Relaxed surfaces of WAl (P4/nmm)

Miller indices refer to the conventional cell with roughly a = 3.3 Å, c = 5.8 Å. A slab's termination, or an adsorbate's site, needn't be the most stable one. Unless it was free, the lattice is the bulk crystal's, which may come from another functional.

A (110) slab (8 Al and 8 W atoms), relaxed in r2SCAN:
16
Lattice="4.5898 0 0 0 5.8262 0 0 0 21.6247" pbc="T T F"
Al 0 2.196 7.294
Al 2.295 3.631 7.294
W 2.295 0.652 7.461
W 0 5.174 7.461
W 0 0.688 9.647
W 2.295 5.139 9.647
Al 2.295 2.194 9.674
Al 0 3.632 9.674
W 2.295 0.688 11.978
Al 0 2.194 11.951
Al 2.295 3.632 11.951
W 0 5.139 11.978
W 0 0.652 14.164
W 2.295 5.174 14.164
Al 2.295 2.196 14.331
Al 0 3.631 14.331

A (110) slab with C added as an adsorbate (16 Al, 1 C and 16 W atoms), relaxed in r2SCAN with the first 16 atoms held:
33
Lattice="4.5898 5.8262 0 -4.5898 5.8262 0 0 0 21.6247" pbc="T T F"
Al 0 2.196 6.044
Al -2.295 3.631 6.044
Al 2.295 3.631 6.044
Al 0 8.022 6.044
W 0 5.174 6.211
W -2.295 6.478 6.211
W 2.295 6.478 6.211
W 0 11 6.211
W 0 0.688 8.397
Al 0 3.632 8.424
W -2.295 5.139 8.397
W 2.295 5.139 8.397
W 0 6.514 8.397
Al -2.295 8.021 8.424
Al 2.295 8.021 8.424
Al 0 9.458 8.424
Al 2.295 3.548 10.546
Al -2.295 3.68 10.644
Al -0.011 2.199 10.749
W -2.295 6.521 10.731
W 2.295 6.538 10.74
Al 0.011 8.025 10.749
W 0.037 5.119 10.75
W -0.037 10.945 10.75
W 2.295 4.694 12.814
W -0.153 0.605 12.917
W -2.295 5.246 12.91
W 0.153 6.431 12.917
Al 2.295 8.417 13.013
Al -0.015 3.657 13.204
Al -2.295 7.856 13.218
Al 0.015 9.483 13.204
C 2.295 6.551 13.27

A (110) slab with C added as an adsorbate (16 Al, 1 C and 16 W atoms), relaxed in r2SCAN with the first 16 atoms held:
33
Lattice="4.5898 5.8262 0 -4.5898 5.8262 0 0 0 21.6247" pbc="T T F"
Al 0 2.196 6.044
Al -2.295 3.631 6.044
Al 2.295 3.631 6.044
Al 0 8.022 6.044
W 0 5.174 6.211
W -2.295 6.478 6.211
W 2.295 6.478 6.211
W 0 11 6.211
W 0 0.688 8.397
Al 0 3.632 8.424
W -2.295 5.139 8.397
W 2.295 5.139 8.397
W 0 6.514 8.397
Al -2.295 8.021 8.424
Al 2.295 8.021 8.424
Al 0 9.458 8.424
Al -0.005 2.205 10.698
Al -2.298 3.641 10.679
Al 2.3 3.621 10.698
W 0.007 5.127 10.739
W -2.301 6.525 10.739
W 2.313 6.52 10.715
Al 0.003 8.011 10.679
W -0.019 10.958 10.715
W -2.278 5.19 12.911
W -0.017 6.462 12.911
W 0.064 0.723 12.985
W 2.231 5.104 12.985
Al 2.29 8.027 13.005
Al 0.005 9.452 13.005
Al -0.025 3.597 13.123
Al -2.27 8.056 13.123
C 3.442 5.826 14.297

A (110) slab (16 Al and 16 W atoms), relaxed in r2SCAN with the first 16 atoms held:
32
Lattice="4.5898 5.8262 0 -4.5898 5.8262 0 0 0 21.6247" pbc="T T F"
Al 0 2.196 6.044
Al -2.295 3.631 6.044
Al 2.295 3.631 6.044
Al 0 8.022 6.044
W 0 5.174 6.211
W -2.295 6.478 6.211
W 2.295 6.478 6.211
W 0 11 6.211
W 0 0.688 8.397
Al 0 3.632 8.424
W -2.295 5.139 8.397
W 2.295 5.139 8.397
W 0 6.514 8.397
Al -2.295 8.021 8.424
Al 2.295 8.021 8.424
Al 0 9.458 8.424
Al 0 2.19 10.7
Al -2.295 3.631 10.701
Al 2.295 3.63 10.701
W 0 5.137 10.728
W -2.295 6.513 10.727
W 2.295 6.51 10.727
Al 0 8.017 10.7
W 0 10.963 10.728
W 0 0.648 12.915
W -2.295 5.172 12.914
W 2.295 5.168 12.915
W 0 6.474 12.915
Al 0 3.627 13.082
Al -2.295 8.02 13.081
Al 2.295 8.018 13.082
Al 0 9.454 13.082

A (110) slab with O added as an adsorbate (16 Al, 1 O and 16 W atoms), relaxed in r2SCAN with the first 16 atoms held:
33
Lattice="4.5898 5.8262 0 -4.5898 5.8262 0 0 0 21.6247" pbc="T T F"
Al 0 2.196 6.044
Al -2.295 3.631 6.044
Al 2.295 3.631 6.044
Al 0 8.022 6.044
W 0 5.174 6.211
W -2.295 6.478 6.211
W 2.295 6.478 6.211
W 0 11 6.211
W 0 0.688 8.397
Al 0 3.632 8.424
W -2.295 5.139 8.397
W 2.295 5.139 8.397
W 0 6.514 8.397
Al -2.295 8.021 8.424
Al 2.295 8.021 8.424
Al 0 9.458 8.424
Al -0.004 2.192 10.69
Al -2.292 3.628 10.746
Al 2.283 3.638 10.676
W 0 5.135 10.745
W -2.31 6.517 10.728
W 2.309 6.521 10.734
Al -0.007 8.022 10.687
W -0.002 10.947 10.688
W 2.319 5.122 12.89
W -2.323 5.268 12.903
W 0.032 6.5 12.929
W -0.057 0.641 12.993
Al -2.169 8.07 13.025
Al 0.073 9.486 13.03
Al 2.262 8.04 13.15
Al 0.08 3.843 13.288
O -0.663 2.34 13.939

A (110) slab with O added as an adsorbate (16 Al, 1 O and 16 W atoms), relaxed in r2SCAN with the first 16 atoms held:
33
Lattice="4.5898 5.8262 0 -4.5898 5.8262 0 0 0 21.6247" pbc="T T F"
Al 0 2.196 6.044
Al -2.295 3.631 6.044
Al 2.295 3.631 6.044
Al 0 8.022 6.044
W 0 5.174 6.211
W -2.295 6.478 6.211
W 2.295 6.478 6.211
W 0 11 6.211
W 0 0.688 8.397
Al 0 3.632 8.424
W -2.295 5.139 8.397
W 2.295 5.139 8.397
W 0 6.514 8.397
Al -2.295 8.021 8.424
Al 2.295 8.021 8.424
Al 0 9.458 8.424
Al 0.001 2.19 10.708
Al -2.304 3.633 10.703
Al 2.284 3.637 10.692
W -0.005 5.132 10.733
W -2.305 6.499 10.745
W 2.3 6.527 10.726
Al -0.004 8.014 10.669
W -0.001 10.954 10.72
W -0.017 0.674 12.935
W 2.296 5.182 12.914
W 0.045 6.494 12.897
W -2.291 5.168 12.97
Al 0.005 9.429 12.994
Al -0.035 3.675 13.064
Al 2.316 8.035 13.08
Al -2.333 8.086 13.089
O -2.909 6.666 14.166
